Relaxed surfaces of FeCoP (P-62m)

Miller indices refer to the conventional cell with roughly a = 5.7 Å, c = 3.5 Å. A slab's termination, or an adsorbate's site, needn't be the most stable one. Unless it was free, the lattice is the bulk crystal's, which may come from another functional.

A (11-21) slab (15 Co, 15 Fe and 15 P atoms, net moment 44 μB), relaxed in r2SCAN with the first 15 atoms held:
45
Lattice="6.6566 0 0 -0.6618 6.6237 0 0 0 24.0147" pbc="T T F"
Co 0.856 0.946 10.326
P 5.333 5.892 10.362
P 4.444 2.459 11.459
P 2.005 4.667 11.459
Fe 3.069 0.446 11.677
Fe 0.139 3.099 11.677
Co 5.625 0.758 12.025
Co 0.195 5.672 12.025
Fe 4.356 4.813 12.119
Co 2.634 2.91 12.521
P 1.116 1.233 12.556
P 4.444 0.007 13.653
P -0.435 4.423 13.653
Fe 4.847 2.411 13.872
Fe 1.917 5.063 13.872
P 5.055 0.786 7.036
P 0.279 5.108 7.036
Fe 5.616 2.983 7.365
Fe 2.41 5.885 7.365
Fe 0.841 0.929 7.721
Co 3.282 1.788 7.726
Co 1.452 3.443 7.726
P 3.586 3.963 7.994
Co 5.084 5.617 8.028
P 2.684 0.493 9.313
P 0.224 2.72 9.313
Fe 5.034 1.133 9.467
Fe 0.627 5.122 9.467
Co 5.05 3.719 9.813
Co 3.199 5.395 9.813
Fe 2.582 2.853 9.945
Co 2.598 0.969 14.23
Co 0.706 2.681 14.23
Fe 0.127 0.141 14.414
Co 4.407 4.87 14.715
P 2.867 3.168 14.752
Fe 4.37 0.497 16.019
Fe 0.06 4.398 16.019
P 6.272 2.049 16.095
P 1.416 6.445 16.095
Co 4.36 2.969 16.386
Co 2.52 4.633 16.386
Fe 1.906 2.106 16.503
Co 0.071 0.078 16.826
P 4.611 5.095 17.011

A (20-21) slab (18 Co, 18 Fe and 18 P atoms, net moment 52.1 μB), relaxed in r2SCAN with the first 20 atoms held:
54
Lattice="5.6989 0 0 2.8495 8.4671 0 0 0 25.5676" pbc="T T F"
Co 4.229 6.988 10.477
P 5.699 2.275 11.145
Fe 4.558 4.438 11.08
Co 3.585 2.058 11.448
Co 6.434 6.246 11.512
P 5.699 8.385 11.48
Fe 7.981 8.385 11.48
P 2.849 6.029 11.814
Fe 1.708 3.865 11.879
Co 1.379 1.316 12.482
Fe 4.558 7.233 13.085
P 5.699 5.07 13.151
Co 3.585 0.574 13.517
P 2.849 2.713 13.485
Fe 5.131 2.713 13.485
Co 3.585 4.853 13.453
P 5.699 0.357 13.819
Fe 7.407 6.66 13.884
Co 7.078 4.111 14.487
Fe 1.708 1.562 15.09
P 2.84 5.177 7.117
Fe 7.422 7.224 7.198
P 2.822 0.284 7.459
Co 0.686 0.671 7.537
P 5.731 2.769 7.463
Co 6.431 4.952 7.455
Fe 2.356 2.581 7.644
Fe 4.43 6.739 7.863
Co 4.247 4.18 8.39
Fe 4.394 1.613 8.943
P 2.83 7.973 9.166
Co 6.384 7.745 9.402
Co 6.427 3.451 9.515
Fe 2.291 5.585 9.484
P 5.694 5.584 9.453
Fe 1.747 1.091 9.787
P 2.87 3.278 9.82
P 5.68 7.826 15.129
P 2.824 5.516 15.522
Fe 5.124 5.523 15.495
Co 3.547 7.664 15.484
Co 3.545 3.361 15.562
P 5.693 3.147 15.777
Fe 4.456 1.006 15.902
Co 7.073 6.95 16.598
Fe 1.548 4.362 17.099
Co 0.641 1.906 17.402
P 2.729 2.374 17.421
Fe 5.176 8.427 17.355
Co 3.561 6.098 17.533
P 2.922 8.227 17.655
Fe 4.604 3.759 17.81
P 5.66 5.886 17.849
Co 4.236 1.13 18.313

A (21-31) slab (21 Co, 21 Fe and 21 P atoms, net moment 62.7 μB), relaxed in r2SCAN with the first 22 atoms held:
63
Lattice="6.6566 0 0 1.1158 8.8637 0 0 0 25.3716" pbc="T T F"
Fe 3.069 2.388 11.06
Co 5.625 2.776 11.319
Co 2.634 4.984 11.267
P 2.666 0.005 11.443
Co 0.856 1.12 11.742
P 1.116 3.368 11.716
Fe 5.018 0.311 12.046
P 6.222 6.73 11.989
Fe 1.917 7.404 12.043
Fe 4.847 4.834 12.699
Co 4.412 7.43 12.907
Co 0.746 5.222 12.959
P 4.444 2.452 13.083
Co 2.634 3.566 13.382
P 2.893 5.814 13.356
P 0.227 0.312 13.629
Fe 2.579 0.986 13.683
Fe 6.796 2.757 13.686
Fe 6.625 7.281 14.339
Co 5.074 1.013 14.546
Co 2.524 7.668 14.599
P 6.222 4.898 14.722
P 1.872 8.14 6.93
Fe 2.895 0.101 7.396
Fe 0.701 1.608 7.443
P 6.842 3.937 7.831
Fe 7.367 6.198 7.885
Co 5.659 0.034 7.988
Co 3.18 6.747 8.055
P 5.315 7.278 8.348
Co 5.058 5.101 8.456
P 2.779 1.999 8.586
Fe 5.013 2.581 8.708
Fe 2.534 4.355 8.716
Fe 2.421 8.812 9.392
Co 0.877 2.614 9.596
Co 3.844 0.385 9.68
P 2.026 6.445 9.828
P 5.983 0.941 10.034
Co 6.847 7.536 10.107
P 4.442 4.277 10.329
Fe 6.795 4.962 10.289
Fe 4.355 6.726 10.399
P 4.647 8.264 15.014
Co 4.395 6.007 15.059
P 1.991 2.716 15.251
Fe 4.335 3.461 15.358
Fe 1.931 5.186 15.369
Fe 0.635 0.825 16.024
Co 6.835 3.42 16.158
Co 3.237 1.255 16.282
P 1.377 7.375 16.461
Co 6.146 8.37 16.625
P 5.334 1.71 16.859
Fe 6.159 5.908 16.893
Fe 3.636 7.696 16.974
P 3.844 5.39 17.128
Fe 2.503 3.358 17.5
Co 4.974 3.69 17.746
Co 1.858 5.775 17.814
P 1.99 0.786 17.997
Co 0.322 2.108 18.261
P 7.053 4.267 18.359

A (10-10) slab (9 Co, 9 Fe and 9 P atoms, net moment 21.1 μB), relaxed in r2SCAN:
27
Lattice="3.4399 0 0 0 5.6989 0 0 0 27.9632" pbc="T T F"
Fe 0 4.174 7.165
P 1.72 5.681 7.248
Co 1.72 2.109 7.736
Fe 0 0.501 8.946
P 0 2.819 8.953
Co 1.72 4.302 9.065
Co 1.72 2.12 10.301
P 1.72 0.009 10.66
Fe 0 3.987 11.026
Fe 0 1.138 11.976
P 1.72 2.83 12.327
Co 1.72 4.953 12.697
Co 1.72 1.456 13.982
Fe 0 3.394 13.982
P 0 5.693 13.982
Co 1.72 4.953 15.266
P 1.72 2.83 15.636
Fe 0 1.138 15.987
Fe 0 3.987 16.937
P 1.72 0.009 17.303
Co 1.72 2.12 17.662
Co 1.72 4.302 18.898
Fe 0 0.501 19.017
P 0 2.819 19.01
Co 1.72 2.109 20.227
P 1.72 5.681 20.715
Fe 0 4.174 20.798
